Relaxed structures: amorphous SiO2/HfO2 with an oxide layer of 75% Sc and 25% Ca

Each slab has the added oxide between SiO2 below and HfO2 above. Learned potentials melted, quenched and relaxed it. DFT then relaxed only its middle, for up to 12 steps.

A slab (Ca2Hf24O107Sc6Si24), relaxed in r2SCAN:
163
Lattice="10.5 0 0 0 10.5 0 0 0 29" pbc="T T F"
O 5.676 0.878 5.248
O 5.989 3.707 5.38
O 4.788 8.552 5.463
O 7.83 5.786 5.655
O 5.156 6.067 6.01
Si 5.959 2.256 6.13
O -0.001 6.681 6.102
O 2.629 6.923 6.142
Si 5.198 10.013 6.067
Si 6.423 5.077 6.156
Si 4.192 7.309 6.37
O 2.158 2.069 6.524
O 1.403 4.589 6.519
Si 8.938 6.659 6.51
O 8.448 8.192 6.503
O 8.978 0.225 6.738
O 3.774 10.405 6.736
O 7.445 2.252 6.753
Si 1.363 6.176 6.842
O 10.113 2.678 7.046
O 6.44 9.789 7.088
O 4.737 2.256 7.23
Si 1.163 3.161 7.206
Si 3.377 1.341 7.32
Si 8.029 9.513 7.296
Si 8.837 1.728 7.35
O 6.666 4.734 7.75
O 8.926 6.031 8.02
O 4.245 7.67 7.967
O 1.363 6.406 8.47
O 6.693 7.176 8.591
Si 7.486 5.762 8.704
O 2.813 1.052 8.817
O 1.645 3.34 8.761
O 8.263 9.516 8.906
O 8.643 1.626 8.958
O 0.172 8.568 9.023
Si 5.213 7.354 9.208
Si 1.385 7.624 9.584
Si 2.364 2.357 9.814
O 2.667 8.538 9.864
Si 9.487 9.158 9.904
O 4.906 5.944 9.963
O 3.751 3.127 10.189
O 7.474 5.163 10.187
O 5.318 8.62 10.226
Si 8.615 1.097 10.502
O 9.865 0.043 10.625
Sc 3.676 9.892 10.822
Si 6.072 5.404 10.98
O 1.653 1.878 11.125
O 0.927 7.154 11.076
O 8.973 8.085 11.082
O 7.377 0.274 11.236
O 8.854 2.412 11.374
Si 4.392 2.944 11.662
O 5.645 4.028 11.668
Sc 6.814 8.463 11.706
O 4.917 1.417 11.787
O 9.572 5.644 11.912
Si 10.104 7.147 12.017
O 6.273 6.557 12.077
Hf 9.257 3.862 12.55
O 2.631 10.112 12.528
O 5.037 9.47 12.654
O 3.54 3.412 12.932
Sc 6.344 0.581 12.96
Ca 1.973 1.832 13.32
O 7.616 3.973 13.538
O 10.245 7.641 13.527
O 7.494 9.078 13.451
Ca 4.865 5.221 13.65
Si 3.731 9.751 13.666
O 10.432 3.073 13.922
O 3.346 8.412 14.451
O 3.923 0.566 14.609
O 6.599 1.801 14.63
O 6.345 7.035 14.92
Si 7.079 8.481 14.931
Si 7.168 3.327 14.97
O 3.535 5.924 15.243
O 10.069 5.264 15.269
O 5.92 4.228 15.445
O 6.056 9.641 15.417
Si 10.085 3.66 15.475
Sc 10.115 7.182 15.497
Si 3.04 7.389 15.662
O 8.542 3.18 15.837
O 8.381 8.365 15.939
Sc 5.427 0.832 16.038
O 1.539 7.758 16.229
O 0.74 2.935 16.334
Sc 5.519 6.051 16.457
O 4.054 7.589 16.929
O 5.921 1.925 17.644
O 9.956 7.399 17.794
O 6.506 7.361 17.883
O 3.082 2.097 17.984
O 10.208 4.607 18.049
O 3.053 4.686 18.039
O 6.023 4.827 17.99
O 6.472 9.92 18.035
O 9.959 9.958 18.008
O 2.999 9.714 18.077
Hf 1.347 3.462 18.173
Hf 8.25 8.582 18.173
Hf 1.111 8.718 18.197
Hf 4.875 8.674 18.421
Hf 4.684 3.307 18.469
O 8.242 1.85 19.422
O 1.005 1.873 19.395
O 1.465 7.164 19.362
Hf 2.95 0.724 19.521
Hf 6.533 0.87 19.507
Hf 9.931 5.872 19.46
Hf 9.827 0.734 19.612
Hf 6.601 5.933 19.568
O 8.271 7.199 19.63
Hf 3.011 5.899 19.661
O 4.648 7.148 19.671
O 4.751 1.923 19.935
O 1.3 4.64 20.048
O 8.212 4.757 20.043
O 8.193 9.833 19.98
O 1.224 9.868 19.984
O 4.692 9.921 20.02
O 4.71 4.608 20.104
O 2.969 0.538 21.682
O 6.469 0.541 21.683
O 9.962 0.543 21.683
O 2.97 5.788 21.681
O 6.468 5.791 21.681
O 9.961 5.792 21.682
O 2.974 3.262 21.873
O 6.474 3.264 21.879
O 9.973 3.266 21.879
O 2.974 8.512 21.875
O 6.475 8.515 21.879
O 9.972 8.517 21.879
Hf 1.224 4.378 22.166
Hf 4.723 4.38 22.166
Hf 8.222 4.382 22.169
Hf 1.224 9.629 22.166
Hf 4.725 9.629 22.167
Hf 8.222 9.632 22.17
Hf 2.974 1.793 23.266
Hf 6.473 1.794 23.269
Hf 9.973 1.796 23.268
Hf 2.974 7.042 23.264
Hf 6.474 7.042 23.268
Hf 9.973 7.045 23.267
O 1.22 0.499 23.636
O 4.724 0.499 23.638
O 8.219 0.503 23.643
O 1.22 5.749 23.634
O 4.723 5.748 23.637
O 8.219 5.752 23.641
O 1.226 2.941 23.692
O 4.721 2.941 23.693
O 8.225 2.944 23.694
O 1.226 8.19 23.692
O 4.723 8.19 23.693
O 8.225 8.193 23.695

A slab (Ca2Hf24O107Sc6Si24), relaxed in r2SCAN:
163
Lattice="10.5 0 0 0 10.5 0 0 0 29" pbc="T T F"
O 1.223 1.496 5.432
O 0.797 4.043 5.424
O 8.543 4.627 5.4
O 10.306 6.548 5.422
O 3.434 2.932 5.716
O 5.775 4.204 5.661
O 0.224 9.252 5.76
Si 10.056 5 5.905
Si 1.808 2.898 6.04
Si 1.114 0.074 6.213
Si 7.151 4.893 6.224
O 6.842 6.506 6.256
O 2.092 7.518 6.253
Si 0.482 7.724 6.305
O 2.669 10.062 6.266
Si 4.738 3.371 6.618
O 4.549 8.046 6.562
Si 3.081 8.616 6.9
Si 5.918 7.465 7.194
O 5.706 2.26 7.389
O 10.038 4.964 7.536
O 0.391 0.531 7.581
O 1.788 3.089 7.678
O 7.397 4.171 7.671
O 6.677 8.809 7.675
O 8.363 1.619 7.766
O 4.088 4.281 7.815
O 0.072 7.45 7.88
Si 7.131 2.637 8.156
Si 9.507 0.617 8.388
O 1.87 5.605 8.54
O 5.611 6.534 8.486
O 2.691 8.867 8.466
O 8.942 9.605 8.493
Si 2.647 4.184 8.55
Si 0.286 5.98 8.56
Si 7.537 9.067 9.021
O 4.519 0.298 9.655
O 6.593 2.326 9.663
Si 3.59 9.415 9.778
O 9.811 1.073 9.895
O 9.966 6.148 9.912
O 7.02 10.309 9.87
Si 5.813 7.092 10.004
O 7.311 7.783 9.99
Si 5.933 0.912 10.222
O 2.702 3.797 10.156
O 4.633 8.215 10.252
O 2.465 9.841 10.848
O 5.932 5.885 11.075
Si 9.697 0.716 11.456
O 0.426 4.43 11.473
Si 2.141 4.505 11.532
Si 9.947 5.752 11.458
O 6.077 1.093 11.829
O 2.563 6.022 11.786
O 8.44 5.36 11.916
O 0.716 1.106 11.997
O 9.242 9.797 12.014
O 8.743 1.928 12.06
Si 2.097 0.177 12.196
Si 6.858 5.128 12.183
O 6.648 3.54 12.251
O 10.498 6.87 12.459
Si 7.17 2.04 12.571
O 3.192 1.007 12.931
O 2.29 3.866 13.036
O 1.522 9.473 13.163
Ca 0.134 3.011 13.28
Sc 9.651 8.37 13.37
O 6.391 5.673 13.634
Sc 2.215 6.009 13.783
O 7.244 1.695 14.124
Ca 3.807 2.154 14.687
O 3.968 5.662 14.734
O 8.649 7.188 14.729
Si 1.751 9.244 14.749
Si 5.517 5.163 14.908
O 2.79 8.006 14.942
O 0.305 8.586 15.037
O 10.014 2.02 15.096
O 0.769 5.835 15.15
O 5.653 3.605 15.233
O 1.981 0.049 15.656
Hf 6.883 2.089 16.02
O 5.489 8.738 15.991
O 5.897 6.151 16.148
Sc 7.253 7.78 16.148
O 5.29 1.084 16.191
O 2.269 3.041 16.196
Hf 10.111 7.05 16.202
Hf 0.846 1.676 16.346
Hf 4.146 7.276 16.259
O 8.705 9.092 16.411
O 7.571 3.379 17.466
O 8.287 6.373 17.493
O 3.322 5.89 17.601
Sc 5.38 10.076 17.613
O 7.417 0.747 17.728
O 0.076 3.102 17.744
Sc 1.919 4.37 17.74
O 0.255 5.686 17.831
O 0.362 8.315 17.781
O 0.232 0.465 17.938
O 3.552 0.477 18.02
O 3.884 8.38 18.007
Hf 9.065 4.415 18.226
Hf 8.934 9.688 18.244
O 6.91 8.624 18.309
Sc 2.044 9.66 18.402
O 2.143 2.919 19.181
O 5.424 2.925 19.238
Hf 7.149 1.936 19.406
Hf 3.583 6.859 19.398
Hf 7.407 7.032 19.386
Hf 0.332 7.055 19.448
Hf 3.821 1.782 19.476
Hf 0.235 1.852 19.494
O 8.952 3.035 19.709
O 9.098 8.229 19.666
O 5.578 0.439 19.843
O 5.536 6.246 19.761
O 2.006 8.185 19.762
O 9.008 0.518 19.895
O 1.969 5.644 19.877
O 8.984 5.666 19.892
O 1.874 0.478 19.971
O 3.746 1.64 21.546
O 7.251 1.641 21.547
O 0.239 1.644 21.552
O 0.249 6.896 21.56
O 3.755 6.895 21.552
O 7.25 6.893 21.555
O 0.246 4.37 21.75
O 3.749 4.367 21.737
O 7.249 4.366 21.746
O 3.745 9.615 21.745
O 7.249 9.613 21.748
O 0.244 9.615 21.752
Hf 1.995 0.232 22.035
Hf 5.498 0.229 22.029
Hf 8.995 0.233 22.036
Hf 2 5.486 22.036
Hf 5.499 5.484 22.034
Hf 8.997 5.485 22.042
Hf 0.245 2.897 23.136
Hf 3.747 2.897 23.128
Hf 7.246 2.893 23.133
Hf 0.246 8.149 23.146
Hf 3.748 8.146 23.139
Hf 7.247 8.145 23.142
O 1.995 1.605 23.503
O 5.498 1.601 23.498
O 8.993 1.602 23.509
O 2.005 6.854 23.511
O 5.498 6.851 23.512
O 8.996 6.853 23.517
O 2 4.046 23.558
O 5.494 4.043 23.559
O 8.995 4.044 23.566
O 1.996 9.297 23.566
O 5.497 9.295 23.562
O 8.995 9.296 23.57

A slab (Ca2Hf24O107Sc6Si24), relaxed in r2SCAN:
163
Lattice="10.5 0 0 0 10.5 0 0 0 29" pbc="T T F"
O 5.078 5.465 5.417
O 4.267 8.167 5.364
O 4.216 2.88 5.492
O 3.462 0.288 5.607
O 9.48 2.924 5.804
O 1.594 2.156 5.886
O 6.843 3.628 5.856
Si 5.203 6.975 6.043
O 1.657 8.867 6.003
Si 5.261 3.991 6.117
O 6.788 7.422 6.145
Si 3.259 9.254 6.114
O 10.28 0.239 6.239
Si 3.172 1.799 6.163
O 8.656 5.58 6.326
Si 0.085 1.847 6.435
Si 8.335 3.964 6.431
O 9.494 8.159 6.375
Si 0.212 9.227 6.726
Si 8.275 7.118 6.807
O 4.516 6.729 7.483
O 4.916 3.97 7.729
O 3.715 9.208 7.684
O 3.427 1.845 7.774
O 0.013 2.103 8.037
O 8.313 3.641 8.011
O 0.502 9.185 8.345
O 8.092 7.309 8.427
Si 3.869 7.798 8.482
Si 4.4 2.756 8.703
Si 9.313 2.744 8.905
O 2.362 7.375 8.91
O 5.733 1.923 9.098
Si 1.031 8.094 9.41
O 8.374 1.57 9.515
O 10.477 6.873 9.46
O 4.808 7.951 9.726
Si 8.92 7.097 9.79
O 3.683 3.372 10.04
Si 6.871 1.396 10.128
O 9.9 3.593 10.153
O 6.779 10.287 10.388
O 8.813 8.511 10.58
O 8.532 5.839 10.748
O 1.199 8.858 10.82
Si 9.477 4.626 11.34
Si 4.974 7.787 11.305
Si 7.465 9.122 11.257
O 3.922 1.297 11.39
O 6.603 7.711 11.425
O 6.771 2.193 11.53
Si 3.434 2.893 11.598
O 4.604 9.253 11.888
O 0.332 5.217 11.97
O 4.257 6.558 11.969
O 1.95 2.709 12.223
Si 3.83 0.049 12.375
Si 1.104 8.9 12.443
O 8.578 3.868 12.453
Ca 0.288 1.369 12.669
O 4.073 3.772 12.827
O 7.716 9.367 12.793
O 2.338 9.966 12.83
Si 7.635 2.576 12.88
O 1.413 7.444 13.043
O 10.354 9.645 13.075
O 8.666 1.398 13.248
Si 0.659 6.012 13.385
Sc 7.956 7.226 13.424
Sc 4.48 5.826 13.749
O 4.319 0.506 13.834
O 6.446 6.162 14.038
O 9.688 6.358 13.962
O 6.62 2.913 14.088
O 1.783 5.156 14.194
Sc 2.476 3.28 14.269
Sc 8.659 10.13 14.436
O 4.216 7.703 14.553
O 1.071 1.87 14.775
Sc 3.359 9.461 14.948
Sc 5.448 1.578 15.142
O 7.714 8.312 15.054
O 7.319 0.643 15.571
O 3.938 2.914 15.676
Hf 5.883 7.841 15.749
Ca 7.138 4.572 15.844
Si 0.87 0.839 16.033
O 9.989 10.455 15.97
O 4.944 9.818 16.078
O 2.06 10.267 16.075
O 5.296 5.971 16.321
O 8.682 2.909 16.375
Si 7.715 1.664 16.774
O 6.182 2.285 16.996
O 0.78 1.612 17.483
O 8.276 5.221 17.718
O 5.827 8.057 17.727
Hf 4.284 3.111 17.798
O 3.143 4.789 17.817
O 8.495 8.209 17.848
O 0.36 4.774 17.906
O 0.511 8.161 17.863
O 8.525 1.058 18.02
O 3.63 1.176 18.006
O 3.347 8.088 17.983
Hf 9.809 3.087 18.194
Hf 4.524 9.801 18.199
Hf 9.71 9.821 18.19
Hf 4.621 6.342 18.309
Hf 9.82 6.555 18.289
O 5.639 4.369 18.539
Hf 2.067 1.26 19.431
Hf 1.905 8.227 19.417
O 6.024 9.971 19.368
O 0.85 10.123 19.371
Hf 1.877 4.733 19.452
Hf 7.311 4.916 19.496
Hf 7.187 8.377 19.461
O 0.816 2.903 19.625
O 8.597 3.324 19.74
O 0.788 6.484 19.723
O 6.071 6.587 19.699
O 3.361 3.03 19.753
O 3.29 6.393 19.899
O 8.632 6.517 19.923
O 8.758 9.663 19.913
O 3.279 9.927 19.873
O 2.177 1.236 21.555
O 7.426 1.233 21.556
O 2.177 4.734 21.557
O 7.424 4.736 21.557
O 2.176 8.236 21.555
O 7.427 8.231 21.555
O 4.704 1.236 21.756
O 9.957 1.232 21.755
O 4.704 4.738 21.756
O 9.954 4.73 21.756
O 4.705 8.236 21.754
O 9.955 8.233 21.753
Hf 3.594 2.986 22.04
Hf 8.843 2.981 22.041
Hf 3.593 6.487 22.041
Hf 8.844 6.482 22.04
Hf 3.594 9.985 22.04
Hf 8.845 9.984 22.04
Hf 0.932 1.231 23.143
Hf 6.179 1.234 23.143
Hf 0.93 4.73 23.143
Hf 6.179 4.735 23.144
Hf 0.929 8.231 23.142
Hf 6.182 8.234 23.142
O 2.228 2.983 23.513
O 7.474 2.983 23.512
O 2.228 6.485 23.514
O 7.478 6.486 23.515
O 2.228 9.983 23.513
O 7.477 9.986 23.512
O 5.034 2.987 23.568
O 10.287 2.981 23.568
O 5.037 6.488 23.567
O 10.287 6.482 23.565
O 5.036 9.984 23.567
O 10.287 9.982 23.567

A slab (Ca2Hf24O107Sc6Si24), relaxed in r2SCAN:
163
Lattice="10.5 0 0 0 10.5 0 0 0 29" pbc="T T F"
O 6.141 0.869 5.343
O 5.346 5.989 5.521
O 4.824 8.987 5.463
O 8.602 1.873 5.629
O 6.362 3.542 5.569
O 3.577 0.885 5.963
Si 7.016 2.098 5.969
Si 4.957 0.007 6.071
O 0.947 1.643 6.103
O 10.083 3.88 6.092
Si 5.143 7.518 6.13
O 1.465 5.712 6.197
O 9.335 6.486 6.153
Si 9.977 2.309 6.438
Si 5.979 4.816 6.499
Si 10.425 5.354 6.649
O 6.708 7.78 6.611
Si 2.174 0.802 6.783
O 1.809 9.721 6.755
Si 7.979 6.825 7.029
O 3.753 7.246 6.994
O 7.331 5.355 7.218
Si 2.366 6.455 7.348
O 6.782 2.084 7.582
O 5.356 10.391 7.668
O 5.014 4.557 7.779
O 1.222 7.476 7.893
O 9.706 1.882 7.985
Si 1.21 9.049 8.103
O 10.347 5.186 8.264
O 8.545 7.534 8.349
Si 6.513 0.741 8.439
O 2.41 1.189 8.379
O 10.334 9.829 8.378
O 2.702 5.34 8.475
O 7.905 10.429 8.458
Si 9.359 0.531 8.819
Si 4.13 4.897 9.096
O 2.063 9.387 9.48
Si 2.4 0.46 9.804
O 6.096 1.305 9.893
O 3.86 3.459 9.878
Si 10.419 5.027 9.896
Si 8.617 7.26 9.965
O 9.033 5.709 10.322
O 9.335 1.048 10.354
O 0.041 3.484 10.391
O 4.598 5.613 10.485
O 3.723 0.528 10.641
O 7.13 7.252 10.621
O 9.598 8.311 10.628
O 5.768 9.418 10.581
O 1.329 1.156 10.784
O 1.037 5.87 10.861
Si 5.28 0.415 10.965
Si 10.464 1.99 11.038
Si 4.221 4.171 11.309
Si 6.355 8.284 11.537
O 2.803 4.353 12.136
Ca 0.394 8.425 12.208
O 5.263 3.504 12.26
Si 1.758 5.558 12.305
O 5.101 7.62 12.289
O 5.412 0.681 12.516
O 10.263 2.018 12.633
O 7.344 9.015 12.664
O 2.548 6.95 12.841
O 0.669 5.088 13.419
Si 4.123 7.176 13.477
O 9.211 7.235 13.478
Sc 4.914 2.447 13.898
Si 8.341 8.53 13.921
Sc 0.943 2.988 14.06
O 4.56 5.735 14.051
O 9.564 9.613 14.238
Sc 5.924 10.259 14.264
O 6.984 1.38 14.35
Sc 8.903 1.51 14.367
O 7.221 5.382 14.352
Hf 9.178 5.379 14.469
O 4.311 8.295 14.624
O 2.813 2.856 14.683
O 9.536 3.412 14.738
O 4.19 0.703 14.753
Si 5.769 5.142 15.012
O 7.204 8.548 15.07
O 0.785 1.235 15.192
O 5.486 3.625 15.355
Hf 2.78 1.233 15.939
O 8.942 0.749 16.22
O 9.525 6.05 16.2
Sc 5.512 8.223 16.265
Hf 0.1 9.963 16.263
O 5.659 6.066 16.374
O 2.043 9.904 16.381
O 5.67 10.181 16.55
O 0.128 8.156 17.58
O 3.864 1.863 17.693
O 10.481 2.885 17.744
O 7.122 2.524 17.821
Ca 1.758 6.435 17.798
O 4.04 7.571 17.853
O 7.014 7.819 17.872
Hf 5.759 0.957 18.024
Hf 9.018 1.585 17.998
Sc 9.016 6.661 18.009
O 10.327 0.071 18.27
Hf 5.655 6.241 18.397
O 2.319 4.455 18.634
O 7.621 0.198 18.825
O 7.506 5.374 18.757
O 10.388 5.6 18.93
O 5.102 4.563 19.247
Hf 3.583 3.114 19.334
O 5.228 9.984 19.309
Hf 0.451 3.776 19.383
Hf 0.435 9.014 19.435
O 2.159 10.016 19.384
Hf 7.029 3.601 19.509
Hf 3.616 8.772 19.495
Hf 7.109 8.948 19.523
O 8.957 8.023 19.843
O 5.483 2.183 19.928
O 8.919 2.681 19.899
O 1.916 7.528 19.889
O 1.891 2.352 20.043
O 5.5 7.506 20.025
O 0.187 3.549 21.613
O 7.188 3.548 21.61
O 3.68 3.551 21.611
O 0.185 8.798 21.608
O 3.68 8.8 21.608
O 7.188 8.799 21.605
O 0.19 1.022 21.802
O 3.688 1.026 21.802
O 7.189 1.024 21.804
O 0.191 6.27 21.804
O 3.688 6.274 21.803
O 7.19 6.272 21.797
Hf 1.938 2.143 22.095
Hf 5.44 2.14 22.094
Hf 8.94 2.14 22.095
Hf 1.938 7.391 22.094
Hf 5.44 7.39 22.089
Hf 8.941 7.389 22.091
Hf 0.19 4.805 23.197
Hf 3.688 4.808 23.194
Hf 7.19 4.806 23.19
Hf 0.189 10.053 23.193
Hf 3.688 10.057 23.192
Hf 7.189 10.053 23.191
O 1.94 0.706 23.622
O 5.439 0.705 23.62
O 8.94 0.703 23.622
O 1.938 3.515 23.567
O 5.438 3.516 23.562
O 8.939 3.513 23.566
O 1.941 5.957 23.624
O 5.442 5.956 23.618
O 8.938 5.956 23.62
O 1.936 8.765 23.563
O 5.439 8.764 23.557
O 8.938 8.762 23.56

A slab (Ca2Hf24O107Sc6Si24), relaxed in r2SCAN:
163
Lattice="10.5 0 0 0 10.5 0 0 0 29" pbc="T T F"
O 1.266 4.502 5.374
O 0.423 7.21 5.482
O 9.204 5.132 5.551
O 2.024 1.841 5.699
O 6.231 4.824 5.739
O 7.524 7.031 5.807
O 1.295 9.807 5.767
Si 0.225 5.643 5.938
O 9.134 9.117 5.922
O 6.347 9.361 5.888
O 3.734 3.728 6.083
Si 7.704 5.474 6.145
Si 2.143 3.384 6.203
Si 0.193 8.676 6.207
O 3.873 10.435 6.291
Si 2.305 0.413 6.433
Si 7.675 8.526 6.369
Si 4.957 4.532 6.767
Si 5.14 9.681 6.964
O 4.251 5.845 7.405
O 0.579 5.734 7.532
O 1.551 3.405 7.745
O 7.866 5.01 7.694
O 4.654 8.32 7.703
O 0.396 8.59 7.799
O 2.048 0.667 8.016
O 5.615 3.677 7.984
O 7.579 8.41 7.994
O 5.914 10.472 8.165
O 7.849 2.363 8.433
Si 7.139 3.821 8.513
Si 4.088 7.032 8.493
Si 1.022 4.642 8.656
O 2.556 7.418 8.843
Si 7.001 9.549 8.989
Si 1.189 8.236 9.147
O 2.426 5.009 9.471
O 8.188 10.493 9.529
Si 2.05 0.568 9.61
O 10.467 4.008 9.717
Si 7.925 1.561 9.843
O 4.882 6.655 9.819
O 3.603 0.892 10.019
O 1.671 9.539 9.992
O 7.218 4.416 10.057
O 0.246 7.399 10.155
O 6.247 8.835 10.236
O 0.952 1.481 10.319
O 6.349 1.651 10.363
Si 4.777 1.755 10.699
O 4.309 3.308 10.679
O 9.056 2.156 10.777
Si 3.02 4.307 10.8
Si 0.133 2.794 10.917
Si 5.565 7.565 10.989
O 1.743 3.523 11.389
Si 7.613 5.275 11.379
O 9.13 5.845 11.416
O 6.688 6.585 11.605
Si 10.144 7.079 11.628
O 3.389 5.302 12.033
O 4.491 7.957 12.118
O 4.832 1.077 12.215
O 9.39 8.396 12.241
O 7.254 10.038 12.497
O 10.4 2.989 12.61
O 0.863 6.568 12.604
O 7.437 4.397 12.708
Sc 2.83 7.311 12.983
Si 6.211 0.634 13.075
Sc 1.335 4.424 13.243
Si 8.583 9.404 13.223
O 7.024 1.97 13.315
O 3.007 2.872 13.805
Sc 4.144 4.459 13.837
O 9.499 0.07 13.93
O 2.6 9.388 13.921
Sc 3.493 0.868 13.953
Si 7.17 3.445 13.99
O 5.352 0.102 14.328
O 2.911 5.928 14.418
Sc 10.01 2.385 14.501
O 8.067 8.663 14.6
O 5.807 3.946 14.679
O 8.389 3.304 15.014
O 0.525 4.063 14.972
Ca 6.122 9.127 15.778
Hf 2.071 9.314 15.826
O 0.303 8.467 15.894
Hf 9.232 9.827 15.924
O 3.291 0.621 15.952
O 7.534 0.501 16.149
O 0.268 0.885 16.074
Ca 0.42 5.966 16.242
O 3.109 7.852 16.591
O 8.37 8.448 17.355
O 2.21 5.34 17.63
O 9.015 5.549 17.627
O 5.63 7.721 17.61
O 5.606 5.227 17.675
O 5.522 10.267 17.713
Hf 3.933 6.46 17.816
O 2.009 10.137 17.821
Hf 3.807 0.922 17.886
O 9.184 0.301 18.047
Hf 7.143 1.117 17.963
Sc 7.355 6.667 17.999
Hf 0.544 1.191 18.055
O 5.275 2.277 18.212
O 2.415 2.244 18.512
O 0.07 3.068 18.478
O 7.647 2.918 18.765
Hf 9.122 4.324 19.135
O 0.243 8.015 19.123
Hf 5.773 3.986 19.175
Hf 1.934 4.128 19.161
Hf 9.024 9.072 19.219
Hf 5.566 8.96 19.292
O 3.687 7.76 19.352
Hf 1.939 8.907 19.413
O 3.864 4.92 19.634
O 7.337 7.916 19.617
O 7.313 5.272 19.735
O 3.845 10.382 19.714
O 7.204 10.473 19.691
O 0.459 0.032 19.799
O 0.365 5.21 19.817
O 2.081 4.03 21.388
O 5.584 4.022 21.391
O 9.081 4.025 21.389
O 2.076 9.276 21.388
O 5.582 9.273 21.393
O 9.072 9.276 21.392
O 2.081 1.3 21.59
O 5.581 1.297 21.597
O 9.079 1.301 21.592
O 5.578 6.546 21.582
O 9.076 6.55 21.578
O 2.079 6.553 21.574
Hf 0.328 0.186 21.878
Hf 3.829 0.186 21.884
Hf 7.33 0.183 21.885
Hf 0.327 5.435 21.866
Hf 3.827 5.433 21.872
Hf 7.328 5.431 21.872
Hf 2.081 2.772 22.974
Hf 5.583 2.768 22.979
Hf 9.083 2.771 22.976
Hf 2.077 8.016 22.967
Hf 5.579 8.014 22.972
Hf 9.077 8.015 22.97
O 0.33 4.061 23.339
O 3.828 4.059 23.344
O 7.333 4.059 23.346
O 0.324 9.305 23.343
O 3.824 9.304 23.346
O 0.332 1.62 23.405
O 3.83 1.62 23.41
O 7.332 1.618 23.413
O 0.329 6.865 23.394
O 3.825 6.864 23.398
O 7.328 6.862 23.398
O 7.326 9.303 23.352

A slab (Ca2Hf24O107Sc6Si24), relaxed in r2SCAN:
163
Lattice="10.5 0 0 0 10.5 0 0 0 29" pbc="T T F"
O 4.432 2.27 5.379
O 1.666 3.479 5.495
O 6.175 0.134 5.664
O 9.395 3.806 5.723
O 7.003 2.709 5.796
O 8.606 9.774 6.048
Si 5.783 1.675 6.106
Si 3.135 2.977 6.112
O 7.207 5.324 6.339
O 6.801 7.912 6.321
Si 0.353 3.848 6.447
Si 7.929 3.869 6.449
O 0.163 8.031 6.37
Si 7.053 9.508 6.49
O 0.58 0.2 6.604
O 3.737 4.37 6.677
O 2.503 6.864 6.823
Si 10.016 9.482 6.787
O 2.725 1.775 7.117
O 0.433 5.36 7.064
Si 6.63 6.561 7.226
Si 0.928 6.899 7.277
Si 3.577 5.791 7.423
O 5.041 6.431 7.514
Si 1.262 1.297 7.607
O 0.365 2.667 7.594
O 5.627 1.62 7.74
O 8.175 3.65 8.036
O 6.676 9.743 8.063
O 9.646 9.429 8.355
O 7.392 6.573 8.67
Si 6.426 0.661 8.798
O 0.65 7.372 8.832
O 2.892 5.455 8.854
O 1.536 0.612 9.035
O 7.923 1.244 9.06
Si 8.447 2.72 9.358
Si 10.216 8.544 9.678
O 9.905 2.218 9.917
O 5.591 0.437 10.142
O 5.053 4.371 10.097
Si 7.821 6.977 10.171
O 8.668 8.329 10.221
Si 0.53 1.074 10.298
Si 3.562 5.04 10.264
O 7.526 3.405 10.513
O 0.143 9.987 10.777
O 8.815 5.915 10.939
O 3.593 6.483 10.993
O 2.75 3.942 11.111
O 6.474 7.104 11.053
Si 6.096 3.743 11.188
O 0.357 7.575 11.157
O 1.228 1.922 11.489
Si 5.504 0.789 11.703
O 0.353 4.657 11.728
Si 10.201 6.148 11.784
O 5.54 2.392 11.9
Si 1.484 3.493 12.014
O 4.056 0.277 12.224
O 6.208 4.826 12.383
O 6.753 0.103 12.505
Si 6.237 6.442 12.508
Si 3.298 6.925 12.511
O 2.715 8.489 12.641
Sc 0.33 8.898 12.734
O 4.82 7.022 13.117
O 2.32 5.981 13.259
O 10.112 6.8 13.296
Si 3.254 9.897 13.333
O 1.686 3.248 13.597
O 7.244 6.916 13.623
Si 7.884 0.137 13.688
O 9.158 9.588 13.679
O 1.756 10.467 13.713
O 8.476 1.617 13.891
O 4.27 9.794 14.574
Sc 1.697 1.739 14.802
Sc 8.716 6.465 14.859
O 8.911 4.548 14.979
O 7.094 10.161 15.063
Ca 1.554 6.057 15.248
Ca 5.393 7.885 15.172
Hf 8.639 2.759 15.537
Sc 5.351 0.822 15.586
O 3.473 1.718 15.809
O 0.088 2.102 15.941
O 10.171 7.637 15.925
O 6.696 2.258 16.048
O 3.451 6.982 15.965
O 7.434 7.607 16.071
Sc 8.739 9.203 16.076
O 8.983 0.384 17.502
O 5.223 0.544 17.577
O 1.386 5.715 17.58
O 5.251 8.393 17.622
O 8.712 3.002 17.664
O 1.646 0.499 17.755
O 5.407 5.883 17.758
O 8.722 5.892 17.786
Hf 3.379 1.702 17.86
Hf 3.573 7.162 17.865
O 1.772 8.229 17.851
O 8.744 8.433 17.933
Hf 10.47 7.25 18.033
Hf 0.03 1.893 18.055
Sc 6.772 2.065 18.124
O 1.936 3.046 18.124
Hf 7.015 7.219 18.069
O 4.787 3.051 18.361
Hf 8.716 4.532 19.248
Hf 1.544 4.67 19.255
Hf 5.349 4.684 19.323
Hf 1.771 9.674 19.301
Hf 5.246 9.757 19.258
Hf 8.743 9.888 19.326
O 10.409 3.425 19.468
O 7.005 3.498 19.496
O 3.567 8.622 19.523
O 6.944 8.681 19.539
O 3.422 5.662 19.575
O 10.495 8.692 19.567
O 3.503 0.7 19.69
O 6.997 0.708 19.675
O 10.411 0.733 19.753
O 7.02 5.978 19.785
O 10.473 5.971 19.754
O 1.726 4.801 21.41
O 5.224 4.804 21.408
O 8.734 4.803 21.41
O 1.727 10.052 21.409
O 5.228 10.056 21.409
O 8.734 10.051 21.41
O 1.726 2.08 21.605
O 5.223 2.083 21.602
O 8.724 2.08 21.607
O 1.723 7.33 21.609
O 5.222 7.331 21.606
O 8.72 7.329 21.608
Hf 3.474 0.968 21.893
Hf 6.972 0.97 21.894
Hf 10.475 0.967 21.893
Hf 3.472 6.219 21.895
Hf 6.971 6.218 21.896
Hf 10.472 6.217 21.896
Hf 1.726 3.553 22.994
Hf 5.223 3.554 22.993
Hf 8.727 3.553 22.994
Hf 1.724 8.804 22.995
Hf 5.223 8.805 22.994
Hf 8.724 8.803 22.995
O 3.476 2.408 23.419
O 6.972 2.409 23.418
O 10.475 2.407 23.417
O 3.473 4.849 23.367
O 6.975 4.848 23.365
O 10.476 4.848 23.369
O 3.474 7.659 23.42
O 6.969 7.657 23.422
O 10.471 7.657 23.419
O 3.473 10.099 23.366
O 6.975 10.099 23.364
O 10.475 10.097 23.367
